Relaxed structures from a DFT study of randomly placed Ni vacancies in Ni2Si (Pnma); 12.0 per 100 lattice sites, or 18% of the Ni sites

They can include metastable forms, forms that only their symmetry keeps from distorting, and reference structures, such as a clean host or a free molecule. Many lattices were held, and may come from another functional. Learned potentials proposed many of the starting structures, and made any amorphous part.

A periodic cell (105 Ni and 64 Si atoms), relaxed in PBEsol with the lattice free:
169
Lattice="-9.5899 -3.6599 -6.8646 -9.6222 3.6625 6.9083 0.0144 11.0147 -6.9028" pbc="T T T"
Ni -9.35 6.404 -12.322
Si -12.945 8.247 -11.095
Si -8.129 8.265 -11.08
Ni -10.425 4.611 -10.695
Ni -10.416 8.264 -10.704
Ni -8.695 2.784 -9.912
Ni -8.768 6.439 -9.851
Si -6.123 6.443 -9.567
Si -11.006 6.409 -9.436
Ni -12.184 4.542 -8.888
Ni -7.338 4.601 -8.852
Ni -12.182 8.242 -8.803
Ni -7.382 8.267 -8.78
Ni -9.72 0.959 -8.469
Ni -14.609 8.177 -8.268
Ni -9.797 8.262 -8.263
Ni -4.972 8.318 -8.265
Si -3.694 10.124 -7.824
Si -8.611 2.854 -7.668
Si -13.144 6.353 -7.633
Si -3.909 6.39 -7.604
Si -8.531 6.479 -7.598
Si -13.227 10.08 -7.562
Si -8.727 10.061 -7.486
Ni -1.395 10.052 -7.448
Ni -11.135 2.759 -7.34
Ni -6.292 2.823 -7.282
Ni -6.281 6.417 -7.34
Ni -15.991 10.073 -7.288
Ni -6.485 10.145 -7.342
Ni -3.085 8.287 -6.564
Ni -7.968 0.968 -6.488
Ni -7.91 4.629 -6.452
Ni -12.858 0.956 -6.425
Ni -12.859 4.478 -6.419
Ni -12.871 8.21 -6.416
Ni -17.649 8.253 -6.445
Si -10.588 4.649 -6.199
Si -5.558 4.713 -6.151
Si -10.65 8.178 -6.234
Si -10.511 -2.754 -6.133
Si -10.56 0.945 -6.075
Si -15.467 4.517 -6.096
Si -15.391 8.218 -6.062
Si -6.06 8.294 -6.131
Ni -4.604 10.045 -5.562
Ni -9.376 2.81 -5.464
Ni -14.211 6.341 -5.486
Ni -9.365 6.422 -5.5
Ni -9.339 -0.89 -5.391
Ni -4.497 2.815 -5.427
Ni -14.13 10.076 -5.381
Ni -11.772 6.404 -5.002
Ni -11.76 -0.902 -4.87
Ni -6.966 2.764 -4.876
Ni -6.928 6.423 -4.931
Ni -2.149 6.416 -4.937
Ni -2.161 10.1 -4.949
Ni -7.11 10.162 -4.928
Ni -6.918 -0.896 -4.842
Ni -11.779 2.715 -4.845
Ni -16.624 6.378 -4.81
Ni -16.557 10.078 -4.841
Si -8.198 8.243 -4.348
Si -3.435 8.252 -4.325
Si -12.986 0.914 -4.152
Si -8.15 0.936 -4.152
Si -3.308 4.535 -4.215
Si -8.127 4.615 -4.172
Si -17.803 8.264 -4.179
Si -12.86 8.375 -4.191
Si -12.871 4.568 -4.123
Si -12.861 12.166 -4.149
Si -8.818 12.216 -3.977
Ni -15.134 4.568 -3.882
Ni -5.608 4.553 -3.87
Ni -10.46 8.256 -3.944
Ni -5.679 8.283 -3.874
Ni -5.587 11.894 -3.862
Ni -15.236 0.89 -3.799
Ni -5.555 0.982 -3.835
Ni -10.431 4.607 -3.838
Ni -15.132 8.243 -3.784
Ni -15.15 11.949 -3.825
Ni -10.399 0.915 -3.721
Ni -13.536 6.436 -3.077
Ni -4.036 6.414 -3.136
Ni -8.821 10.067 -3.13
Ni -3.975 2.721 -3.018
Ni -8.782 2.803 -2.997
Ni -8.81 6.423 -3.001
Ni -3.986 10.056 -3.028
Ni -13.468 10.226 -3.005
Ni -13.509 -0.924 -2.932
Ni -8.72 -0.928 -2.93
Ni -13.508 2.747 -2.94
Si -1.38 2.864 -2.842
Si -1.343 6.316 -2.786
Si -11.023 10.156 -2.759
Si -6.302 6.357 -2.684
Si -6.294 10.092 -2.662
Si -6.032 -0.871 -2.646
Si -15.838 2.831 -2.645
Si -11.076 2.826 -2.55
Si -6.315 2.806 -2.598
Si -15.832 6.348 -2.629
Si -11.132 6.369 -2.61
Si -10.959 -0.925 -2.492
Ni -2.563 0.888 -2.053
Ni -12.094 12.052 -2.081
Ni -2.62 4.572 -2.025
Ni -7.478 8.218 -1.983
Ni -12.286 8.281 -1.963
Ni -7.536 11.939 -2.047
Ni -16.925 0.926 -1.927
Ni -7.504 0.957 -1.857
Ni -12.055 0.925 -1.8
Ni -14.599 4.601 -1.482
Ni -9.874 8.27 -1.46
Ni -14.522 0.886 -1.363
Ni -5.02 0.94 -1.368
Ni -9.949 4.529 -1.395
Ni -5.099 4.578 -1.427
Ni -5.045 8.272 -1.406
Si -8.666 13.678 -0.911
Si -3.765 2.759 -0.762
Si -3.852 6.397 -0.837
Si -13.499 6.54 -0.809
Si -8.843 10.212 -0.814
Si -8.793 2.694 -0.707
Si -18.174 2.778 -0.722
Si -13.279 2.758 -0.675
Si -8.777 6.403 -0.682
Ni -1.466 2.777 -0.481
Ni -11.212 10.098 -0.463
Ni -15.903 2.761 -0.364
Ni -6.513 6.395 -0.442
Ni -6.556 10.054 -0.402
Ni -6.514 2.78 -0.344
Ni -11.225 6.476 -0.305
Si -10.594 0.909 0.054
Ni -17.63 0.885 0.442
Ni -3.172 0.912 0.396
Ni -12.849 4.657 0.373
Ni -8.164 4.546 0.497
Ni -12.783 8.289 0.469
Ni -8.212 8.301 0.477
Ni -12.751 0.924 0.557
Ni -8.424 0.917 0.642
Si -15.333 0.913 0.82
Si -5.982 0.919 0.81
Si -10.629 4.533 0.772
Si -15.326 4.615 0.794
Si -5.837 4.639 0.815
Si -10.443 11.811 0.754
Si -10.527 8.379 0.909
Ni -4.63 2.742 1.461
Ni -14.063 2.801 1.604
Ni -9.553 6.461 1.615
Ni -7.024 6.401 2.002
Ni -7.134 2.624 2.087
Si -12.885 4.515 2.66
Si -8.308 4.409 2.807
Si -8.335 8.227 2.781
Ni -10.57 4.579 2.991
Ni -8.716 6.351 3.908
Si -10.623 2.565 4.031
Si -6.206 2.695 4.24
Ni -9.756 4.555 5.349

A periodic cell (105 Ni and 64 Si atoms), relaxed in PBEsol with the lattice free:
169
Lattice="4.837 -11.0405 0.0053 9.6522 7.3506 -0.0039 -0.0004 -0.0069 13.6764" pbc="T T T"
Ni 11.272 -2.725 0.316
Ni 6.591 -2.777 0.425
Ni 6.53 0.87 0.422
Ni 6.41 4.58 0.395
Ni 1.651 0.931 0.507
Ni 11.093 0.882 0.476
Si 3.766 -6.468 0.745
Si 8.579 -6.46 0.704
Si 13.582 -2.768 0.699
Si 8.685 4.571 0.73
Si 3.563 -2.745 0.753
Si 8.881 -2.655 0.795
Si 4.019 1.025 0.794
Si 8.827 0.866 0.9
Ni 9.881 -4.626 1.428
Ni 4.989 -4.533 1.391
Ni 5.074 -0.979 1.439
Ni 5.092 -8.291 1.532
Ni 9.887 6.415 1.516
Ni 7.555 -8.306 1.919
Ni 12.303 -4.632 1.903
Ni 7.411 2.723 1.905
Ni 7.462 -4.615 1.996
Ni 2.631 -0.876 2.009
Ni 7.607 -0.93 1.99
Ni 12.26 -0.855 1.958
Si 6.329 -6.524 2.639
Si 11.131 -2.745 2.566
Si 6.206 -2.771 2.672
Si 6.344 0.887 2.686
Si 6.245 4.566 2.657
Si 11.041 0.935 2.768
Si 1.333 0.963 2.833
Ni 4.098 -6.422 2.923
Si 1.343 -2.457 2.907
Ni 8.828 -6.428 3.02
Ni 3.865 -2.838 2.994
Ni 13.562 -2.767 2.955
Ni 4.052 0.918 3.048
Ni 8.782 4.517 2.96
Ni 8.94 -2.739 3.094
Ni 5.574 -4.635 3.81
Ni 10.617 -4.564 3.832
Ni 5.675 2.713 3.841
Ni 10.517 2.837 3.799
Ni 5.732 -0.898 3.882
Ni 10.789 -1.001 3.971
Si 8.278 2.526 4.015
Si 3.197 -4.772 4.118
Si 13.096 -4.597 4.15
Si 13.209 -0.889 4.107
Si 8.247 -8.255 4.205
Si 3.452 -0.93 4.197
Si 8.509 -0.759 4.155
Si 8.396 -4.586 4.282
Ni 7.111 -2.761 4.837
Ni 7.058 -6.397 4.875
Ni 2.247 -2.764 4.937
Ni 2.21 0.939 4.913
Ni 7.008 4.565 4.893
Ni 7.086 0.858 5.066
Ni 4.585 -10.143 5.305
Ni 9.459 4.671 5.324
Ni 4.533 -6.474 5.383
Ni 4.663 -2.712 5.399
Ni 4.612 0.967 5.509
Si 5.762 -8.288 5.982
Si 5.837 -4.603 6.048
Si 0.953 -0.905 5.959
Si 10.469 -4.604 6.089
Si 10.633 2.705 6.072
Si 10.432 -0.972 6.157
Si 5.879 -0.836 6.175
Si 5.882 2.709 6.156
Ni 12.678 -1.002 6.281
Ni 8.179 2.769 6.28
Ni 3.228 -4.597 6.389
Ni 12.77 -4.586 6.449
Ni 8.157 -1.052 6.411
Ni 3.189 -0.907 6.435
Ni 7.998 -8.224 6.476
Ni 8.116 -4.553 6.496
Ni 6.368 -6.466 7.246
Ni 6.393 -2.762 7.267
Ni 1.466 -2.72 7.286
Ni 1.359 0.89 7.289
Ni 6.326 4.601 7.273
Ni 11.157 -2.777 7.36
Si 3.567 -6.509 7.526
Si 8.338 0.899 7.466
Si 3.773 -2.762 7.604
Si 13.432 -2.747 7.624
Si 3.621 0.962 7.649
Si 8.623 4.593 7.565
Si 8.599 -6.415 7.713
Si 8.637 -2.782 7.83
Ni 9.822 2.612 8.185
Ni 4.99 -8.26 8.344
Ni 4.967 -4.64 8.254
Ni 4.953 -0.878 8.261
Ni 4.904 2.778 8.289
Ni 9.823 -4.618 8.378
Ni 9.787 -0.874 8.377
Ni 9.658 6.463 8.445
Ni 7.379 2.789 8.72
Ni 2.555 -4.645 8.784
Ni 12.213 -1.012 8.801
Ni 7.368 -0.947 8.797
Ni 7.393 -4.635 8.853
Ni 2.521 -0.866 8.86
Si 6.204 0.921 9.356
Si 6.263 -6.486 9.48
Si 6.168 -2.798 9.498
Si 11.029 0.805 9.514
Si 6.118 4.611 9.515
Si 6.029 -10.097 9.587
Si 1.429 -2.788 9.55
Si 10.686 -2.564 9.697
Ni 8.751 0.941 9.728
Ni 3.935 -6.486 9.787
Ni 8.813 4.549 9.819
Ni 3.926 -2.778 9.882
Ni 3.967 0.957 9.851
Ni 5.648 -4.652 10.714
Ni 10.643 -4.575 10.668
Si 13.093 -4.495 10.714
Ni 5.627 -0.942 10.659
Ni 5.683 2.715 10.665
Ni 10.525 2.705 10.673
Ni 5.788 -8.205 10.758
Si 8.243 -8.124 10.818
Ni 0.847 -0.984 10.795
Si 8.514 -1.036 10.815
Si 8.392 -4.631 10.861
Si 13.223 -1.088 10.871
Si 3.383 -4.642 11.039
Si 3.377 -0.911 11.038
Si 8.222 2.722 11.007
Ni 7.107 -2.772 11.608
Ni 11.987 -2.758 11.604
Ni 7.096 0.807 11.619
Ni 11.901 0.815 11.701
Ni 2.208 0.963 11.717
Ni 7.099 4.615 11.663
Ni 7.085 -6.383 11.799
Ni 2.238 -2.783 11.897
Ni 9.539 -2.728 11.966
Ni 9.501 -6.439 12.136
Ni 4.66 -6.454 12.247
Ni 4.715 0.888 12.227
Ni 9.482 0.892 12.173
Ni 4.681 -2.829 12.325
Ni 9.495 4.528 12.26
Si 10.704 -0.93 12.74
Si 10.753 -4.611 12.905
Si 5.921 -0.973 12.905
Si 5.879 -8.239 13.049
Si 5.96 -4.708 13.023
Si 1.055 -0.959 13.042
Si 5.837 2.727 12.952
Si 10.627 2.754 13.005
Ni 13.09 -4.577 13.119
Ni 8.172 -8.305 13.155
Ni 8.235 -4.527 13.199
Ni 8.214 -0.956 13.174
Ni 12.982 -0.983 13.172
Ni 3.194 -4.645 13.323
Ni 3.316 -0.839 13.283
Ni 8.125 2.692 13.284

A periodic cell (105 Ni and 64 Si atoms), relaxed in PBEsol with the lattice free:
169
Lattice="-9.6481 -7.379 0.1337 -9.6366 7.3641 0.159 0.2097 -0.0237 -13.5637" pbc="T T T"
Ni -7.995 -2.657 -13.039
Si -15.324 0.79 -12.977
Si -1.009 0.758 -13.04
Ni -12.689 4.433 -13.032
Ni -8.058 4.455 -13.024
Ni -12.887 -2.763 -12.924
Si -5.876 0.842 -12.889
Ni -17.611 1.022 -12.85
Ni -3.331 1.012 -12.933
Si -5.624 -2.678 -12.806
Si -15.403 -2.663 -12.692
Si -10.726 0.853 -12.733
Si -10.437 4.575 -12.741
Si -10.559 -2.797 -12.617
Ni -14.16 -0.876 -11.963
Ni -14.23 2.667 -12.016
Ni -9.351 6.443 -12.046
Ni -9.422 -4.638 -11.944
Ni -9.348 -0.877 -11.948
Ni -2.182 -0.935 -11.819
Ni -4.727 2.833 -11.845
Ni -16.58 -0.982 -11.585
Ni -6.858 -0.942 -11.629
Ni -6.973 -4.586 -11.524
Ni -11.713 2.711 -11.482
Ni -11.858 -4.488 -11.355
Ni -11.775 -1.02 -11.394
Si -12.93 0.899 -10.902
Si -8.043 -2.743 -10.754
Si -8.033 0.837 -10.771
Si -12.933 4.581 -10.814
Si -8.012 4.566 -10.778
Si -3.424 1.102 -10.701
Ni -10.464 -6.488 -10.559
Si -13.362 -2.858 -10.581
Si -17.784 0.869 -10.631
Ni -5.723 0.922 -10.606
Ni -5.548 -2.789 -10.537
Ni -15.249 0.875 -10.513
Ni -10.274 0.907 -10.483
Ni -10.306 4.59 -10.477
Ni -10.264 -2.769 -10.375
Ni -3.886 -0.937 -9.823
Si -5.989 2.984 -9.746
Ni -8.638 -4.628 -9.581
Ni -13.472 -0.855 -9.558
Ni -13.494 2.713 -9.631
Ni -8.511 2.705 -9.614
Ni -8.67 6.387 -9.569
Ni -8.599 -0.946 -9.47
Si -1.322 -0.949 -9.483
Si -15.759 -1.041 -9.401
Si -6.109 -4.657 -9.344
Si -10.883 -4.642 -9.254
Si -6.128 -0.946 -9.274
Si -10.821 2.735 -9.277
Si -10.883 -0.918 -9.209
Ni -2.428 0.898 -8.701
Ni -12.092 -2.81 -8.626
Ni -12.066 0.942 -8.575
Ni -12.092 4.566 -8.597
Ni -7.27 -2.785 -8.479
Ni -16.914 0.848 -8.479
Ni -7.275 4.591 -8.506
Ni -14.491 -2.754 -8.308
Ni -7.24 0.832 -8.33
Ni -4.815 0.852 -8.314
Ni -4.863 -2.783 -8.175
Ni -9.677 -6.521 -8.056
Ni -9.697 -2.747 -7.951
Ni -14.498 0.924 -8.031
Ni -9.639 0.917 -7.963
Ni -9.656 4.497 -8.036
Si -3.654 2.751 -7.675
Si -3.64 -0.944 -7.524
Ni -6.031 2.756 -7.395
Si -8.557 -4.677 -7.292
Si -13.376 -0.948 -7.275
Si -13.311 2.74 -7.343
Ni -1.356 -0.955 -7.176
Si -8.309 2.745 -7.175
Si -8.448 6.277 -7.228
Ni -6.267 -4.674 -7.061
Si -8.301 -0.818 -7.109
Ni -11.043 -4.656 -6.98
Ni -15.827 -0.903 -7.035
Ni -11.055 2.742 -7
Ni -11.1 -0.949 -6.942
Ni -3.093 0.918 -6.339
Ni -12.746 -2.822 -6.229
Si -5.923 0.794 -6.228
Ni -12.756 4.59 -6.151
Ni -8.047 -2.835 -6.091
Si -5.761 -2.679 -6.088
Ni -12.756 0.899 -6.143
Si -15.338 -2.773 -5.98
Ni -17.5 0.826 -5.991
Si -10.498 0.875 -5.777
Si -10.466 4.593 -5.799
Si -10.508 -6.488 -5.706
Si -10.521 -2.818 -5.673
Si -15.208 0.807 -5.706
Ni -4.508 2.729 -5.398
Ni -4.508 -0.871 -5.349
Ni -9.333 2.726 -5.157
Ni -14.117 2.744 -5.105
Ni -9.255 6.443 -5.064
Ni -9.347 -4.691 -4.981
Ni -9.357 -0.987 -5.012
Ni -6.945 2.798 -5.009
Ni -6.928 -0.905 -4.927
Ni -2.079 -0.909 -4.802
Ni -11.763 -4.637 -4.58
Ni -6.899 -4.627 -4.643
Ni -11.796 -0.993 -4.56
Ni -11.683 2.72 -4.553
Si -7.993 4.704 -4.187
Si -3.309 0.888 -4.059
Si -8.065 0.963 -4.094
Si -13.058 -2.805 -4.001
Si -12.953 0.875 -3.877
Ni -5.624 0.945 -3.879
Si -12.752 4.59 -3.866
Si -8.122 -2.781 -3.825
Ni -5.391 -2.746 -3.832
Ni -15.322 -2.798 -3.7
Si -17.724 0.795 -3.727
Ni -10.301 0.832 -3.495
Ni -10.272 4.657 -3.506
Ni -15.196 0.876 -3.429
Ni -3.974 2.715 -2.93
Ni -8.577 2.856 -2.866
Ni -13.625 -0.991 -2.784
Ni -3.728 -0.981 -2.819
Ni -8.433 -4.66 -2.666
Si -6.093 -0.952 -2.676
Ni -8.467 -0.878 -2.716
Si -1.251 -0.697 -2.719
Ni -13.389 2.786 -2.672
Ni -8.602 6.316 -2.654
Si -10.747 -4.611 -2.57
Si -6.245 2.757 -2.573
Si -6.035 -4.518 -2.527
Si -10.761 -1.167 -2.499
Si -15.884 -1.074 -2.353
Si -10.853 2.754 -2.421
Ni -12.147 -2.859 -1.841
Ni -2.556 0.914 -1.752
Ni -12.237 0.847 -1.613
Ni -7.577 1.044 -1.556
Ni -16.834 0.772 -1.52
Ni -9.757 -6.474 -1.399
Ni -4.955 -2.734 -1.382
Ni -5.051 0.815 -1.385
Ni -14.683 -2.746 -1.308
Si -3.982 2.782 -0.662
Si -8.934 2.606 -0.564
Si -8.947 -4.437 -0.536
Ni -6.668 -1.001 -0.544
Si -3.638 -0.908 -0.509
Si -13.575 -0.744 -0.512
Si -8.912 -0.583 -0.503
Si -13.522 2.477 -0.463
Ni -6.641 -4.479 -0.398
Ni -11.312 -4.59 -0.276
Ni -11.273 -1.029 -0.294
Si -18.026 -0.919 -0.325
Ni -11.217 2.754 -0.27
Ni -6.568 2.862 -0.314
